Relaxed structures: P63/mmc Ru(0001) on R-3m Ba3P2O8(0001)

4 cells of Ru(0001) on 1 of Ba3P2O8(0001), with [2-1-10] along [1-210]; the film is strained by +3.3% and +3.3% in the plane and −1.5% along its normal. The learned potential PET-MAD placed the film on the substrate, for up to three pairs of terminations. DFT then relaxed up to 6 Å on each side of the interface, with the rest of the substrate held and the rest of the film rigid, and the same atoms of each slab alone.

The interface (Ba9O24P6Ru24), relaxed in r2SCAN+rVV10:
63
Lattice="5.575 0 0 -2.7875 4.8281 0 0 0 44.8" pbc="T T F"
Ba -2.787 4.827 6.576
O 2.78 0.162 7.003
O 1.535 2.341 7.009
O 4.044 2.331 7.011
P 2.786 1.609 7.546
Ba 0.001 3.222 9.047
O 2.785 1.602 9.089
O -2.787 4.827 9.101
P 0 0 10.641
O 0 1.455 11.162
O -1.528 4.101 11.162
O 1.528 4.101 11.162
Ba 2.787 1.609 11.703
Ba 0 3.219 13.428
O 1.26 0.727 13.969
O 4.315 0.727 13.969
O 2.788 3.373 13.969
P 0 0 14.499
O 0 0 16.033
Ba 2.787 1.609 16.049
O 0 3.219 16.065
P 0 3.219 17.6
O -1.26 2.491 18.13
O 1.26 2.491 18.13
O 0 4.673 18.13
Ba 0 0 18.67
Ba 2.787 1.609 20.396
O 0 1.76 20.849
O -1.267 3.956 20.926
O 1.268 3.955 20.931
P -0.001 3.206 21.405
O -0.006 3.118 22.934
Ba 0.004 0.093 23.102
O 2.785 1.48 23.156
P 2.788 1.627 24.697
O 2.789 3.116 25.107
O 1.525 0.937 25.28
O 4.052 0.938 25.278
Ba 0.004 3.27 25.427
Ru 1.397 0.88 27.913
Ru 4.169 0.894 27.905
Ru 2.796 3.316 27.942
Ru 0.003 3.313 28.094
Ru 2.792 1.693 29.916
Ru 0.002 1.63 29.96
Ru -1.434 4.139 29.974
Ru 1.453 4.149 29.971
Ru 0.004 3.305 32.04
Ru 1.412 0.913 32.07
Ru 4.156 0.913 32.068
Ru 2.783 3.285 32.072
Ru 0.009 1.694 34.155
Ru 2.796 1.694 34.155
Ru -1.385 4.109 34.155
Ru 1.403 4.109 34.155
Ru 1.403 0.891 36.273
Ru 4.191 0.891 36.273
Ru 0.009 3.305 36.273
Ru 2.797 3.305 36.273
Ru 0.009 1.696 38.287
Ru 2.797 1.696 38.287
Ru -1.384 4.109 38.287
Ru 1.403 4.109 38.287

The strained slab of P63/mmc Ru(0001) alone (Ru24), relaxed in r2SCAN+rVV10:
24
Lattice="5.575 0 0 -2.7875 4.8281 0 0 0 24" pbc="T T F"
Ru 1.393 0.895 6.855
Ru 4.181 0.895 6.855
Ru -0.001 3.309 6.855
Ru 2.787 3.309 6.855
Ru 0.007 1.695 8.845
Ru 2.794 1.695 8.845
Ru -1.387 4.109 8.845
Ru 1.401 4.109 8.845
Ru 1.392 0.895 10.944
Ru 4.18 0.895 10.944
Ru -0.001 3.309 10.944
Ru 2.786 3.309 10.944
Ru 0.008 1.694 13.039
Ru 2.796 1.694 13.039
Ru -1.386 4.108 13.039
Ru 1.402 4.108 13.039
Ru 1.402 0.891 15.157
Ru 4.19 0.891 15.157
Ru 0.009 3.305 15.157
Ru 2.796 3.305 15.157
Ru 0.009 1.695 17.171
Ru 2.796 1.695 17.171
Ru -1.385 4.109 17.171
Ru 1.402 4.109 17.171
